LaCu2Ag3 (P6/mmm)

LaCu2Ag3 was modelled from LaPt2Ag3 (P6/mmm; itself a constructed crystal) by replacing Pt by Cu.

Method
The geometry is from r2SCAN (our DFT code, 500 eV cutoff) under symmetry constraints. Values from PBEsol (our DFT code) follow a separate relaxation.

Computing times, on virtual CPUs of a shared AMD EPYC server
Method | k-points | One run
r2SCAN (our DFT code) | 8×8×9 | 39 s on 1 CPU
PBEsol (our DFT code) | 8×8×9 | 30 s on 1 CPU
OFR2 (VASP) | 8×8×9 | not given
r2SCAN+rVV10 (our DFT code) | 8×8×9 | 27 s on 1 CPU
HSE03+SOC (our DFT code) | 7×7×7 | 82 s on 16 CPUs
HSE06 (our DFT code) | 7×7×7 | 34 s on 6 CPUs
One run is the wall time to compute the 6-atom cell from scratch, at fixed geometry with those k-points, plus any analysis of its bands, orbitals and charges, which differs between methods.

The plasma energy is the unscreened one, from the bands' slopes on the Fermi surface, which was sampled on a fine grid of its own, and not on the k-mesh. It is not the plasmon's energy, which is shifted by transitions between bands. Among metals that have been measured, Drude fits to optical data mostly come within 10% of such values for simple and noble metals. They are up to about 40% lower for transition metals and their compounds, and lower still for strongly correlated ones. The mean over directions is a root mean square, and can be far from the value in any one direction: here the values in the basal plane and along c differ by a factor of up to 1.7. The resistivity is only the part that phonons cause in a perfect, ordered crystal, by the Boltzmann equation with harmonic phonons and no thermal expansion. In tests, half of 74 compounds measured 1.1 to 2 times r2SCAN's value, or 1.2 to 2.1 times PBEsol's, in part from their defects. A quarter measured more, carbides often several times as much, and a few about a third less than was computed. The mean over directions is the inverse of the mean conductivity, and is near a polycrystal's value.

Structure
{"space_group": "P6/mmm (No. 191)", "abc_angstrom": [5.514, 5.514, 4.328], "angles": [90, 90, 120], "sites": [["Ag", "3g", 0, 0.5, 0.5], ["La", "1a", 0, 0, 0], ["Cu", "2c", 0.3333, 0.6667, 0]]}

Stability
At 0 K, PBEsol finds no imaginary vibration in a supercell of 72 atoms, though the machine-learned potential SevenNet-l3i5 finds a vibration that is very soft or unstable.

Properties
Property | Method and value
Formation energy (eV/atom) | r2SCAN gives −0.103, PBEsol gives −0.106
Volume per atom (Å³) | r2SCAN gives 18.99, PBEsol gives 18.38
Resistivity from phonons at 300 K (mean over directions), in μΩ cm | PBEsol gives 26.4
Drude plasma energy (mean over directions), in eV | r2SCAN gives 4.87, PBEsol gives 4.82

It has no band gap in r2SCAN. It has none in HSE03+SOC or HSE06 either. BLYP in the program Quantum ESPRESSO disagrees on the volume per atom, giving 20.82 Å³.